Relaxed point defects in K2NbTaO6 (R3)

Each is one defect in a periodic cell, named by the atoms that it adds and removes. Nearby atoms may have rearranged, and its site needn't be the most stable one. Unless it was free, the lattice is the bulk crystal's, which may come from another functional.

One interstitial O atom (K28Nb14O85Ta14, charge -2), relaxed in r2SCAN:
141
Lattice="10.8952 9.4355 0 -2.7238 14.1533 0 2.7238 7.863 11.8306" pbc="T T T"
K 2.712 7.922 0.432
K 8.191 7.858 0.43
K 5.408 12.547 0.433
K 0.038 3.125 0.462
K 2.703 17.293 0.473
K 8.133 17.326 0.453
K -0.037 12.611 0.561
O 1.089 5.161 1.805
O 3.891 5.924 1.79
O 0.424 7.818 1.806
O 5.879 7.827 1.765
O 3.827 9.902 1.766
O 9.277 9.883 1.793
O 1.181 10.613 1.796
O 6.648 10.625 1.76
O 8.608 12.544 1.784
O 3.125 12.551 1.796
O 1.095 14.622 1.834
O 6.533 14.587 1.792
O -1.54 15.333 1.828
O 3.899 15.343 1.81
O 9.345 15.36 1.801
O 0.41 17.258 1.818
O 5.858 17.252 1.792
O 3.817 19.317 1.788
O 9.266 19.317 1.813
O 6.63 20.049 1.797
O 8.562 21.971 1.815
Nb 5.444 9.455 2.731
Nb 2.715 4.732 2.776
Nb -0.006 9.439 2.78
Nb 2.709 14.164 2.791
Nb 8.161 14.163 2.759
Nb 5.434 18.874 2.771
Nb 8.156 23.593 2.796
Ta -0.01 6.295 3.148
Ta 5.441 6.31 3.117
Ta 2.716 11.02 3.12
Ta 8.169 11.021 3.118
Ta 5.437 15.731 3.136
Ta -0.011 15.734 3.173
Ta 8.153 20.447 3.156
O 1.582 5.854 4.135
O 5.029 7.918 4.092
O 1.557 9.846 4.123
O 6.977 9.875 4.098
O 4.325 10.608 4.084
O 9.747 10.578 4.13
O 2.295 12.608 4.131
O 7.746 12.617 4.109
O 4.265 14.572 4.135
O 9.711 14.56 4.122
O 7.032 15.29 4.119
O 5.021 17.33 4.122
O 10.469 17.33 4.134
O 1.543 19.314 4.116
O 6.978 19.278 4.126
O 4.304 20.021 4.113
O 9.759 20.019 4.135
O 7.722 22.043 4.142
O -1.189 14.567 4.155
O 1.58 15.286 4.163
O -0.407 17.341 4.151
K 2.755 7.838 5.434
K 5.458 12.6 5.433
K 2.712 17.322 5.417
K 8.145 17.309 5.43
K 5.357 22.055 5.449
K 0.01 12.585 5.462
K 10.918 12.568 5.451
K 5.37 9.554 6.365
K 8.184 14.117 6.43
K 2.741 14.173 6.449
K 10.906 18.869 6.42
K 8.136 23.523 6.444
K 0.103 18.899 6.482
K 5.382 18.891 6.489
O 6.743 21.083 7.528
O 3.124 9.377 7.689
O 1.121 11.426 7.745
O 6.577 11.448 7.737
O 3.931 12.145 7.706
O 9.392 12.147 7.73
O 0.452 14.071 7.749
O 5.85 14.096 7.695
O 11.332 14.087 7.685
O 3.87 16.232 7.662
O 9.288 16.178 7.67
O 1.198 16.789 7.672
O 6.659 16.88 7.681
O 12.095 16.867 7.66
O 2.808 18.81 7.68
O 8.582 18.822 7.684
O 1.164 20.937 7.743
O 9.441 21.611 7.716
O 5.862 23.53 7.723
O 9.276 25.561 7.728
O 3.73 21.931 7.79
Nb 8.149 20.475 8.644
Nb 2.739 10.97 8.717
Nb 5.448 15.735 8.682
Nb 10.896 15.716 8.655
Nb 5.463 25.094 8.749
Nb 10.9 25.142 8.713
O 4.854 19.934 8.776
Nb 2.872 20.48 8.835
Ta 2.766 7.798 9.007
Ta 5.466 12.568 9.049
Ta 2.727 17.344 9.016
Ta 8.169 17.314 9.027
Ta 5.364 21.904 9.014
Ta 8.166 26.727 9.043
Ta 10.911 21.998 9.087
O 2.379 9.434 10.043
O 5.038 14.179 10.033
O 10.458 14.186 10.013
O 6.999 16.136 10.022
O 12.412 16.117 10.003
O 1.522 16.202 10.046
O 4.315 16.815 10.018
O 9.765 16.857 10.012
O 7.771 18.887 10.024
O 7.006 21.47 10.014
O 9.773 26.317 10.04
O 4.283 11.426 10.054
O 1.607 12.107 10.082
O 7.027 12.141 10.078
O 9.708 20.871 10.062
O 1.48 21.428 10.142
O 5.185 23.645 10.084
O 10.501 23.606 10.086
O 7.014 25.609 10.09
O 2.49 18.86 10.172
O 4 21.428 10.357
K 5.328 19.028 11.179
K 2.716 14.187 11.303
K 8.161 14.153 11.3
K 10.924 18.871 11.274
K 2.755 23.546 11.266
K 8.095 23.519 11.268
K 10.977 28.341 11.282
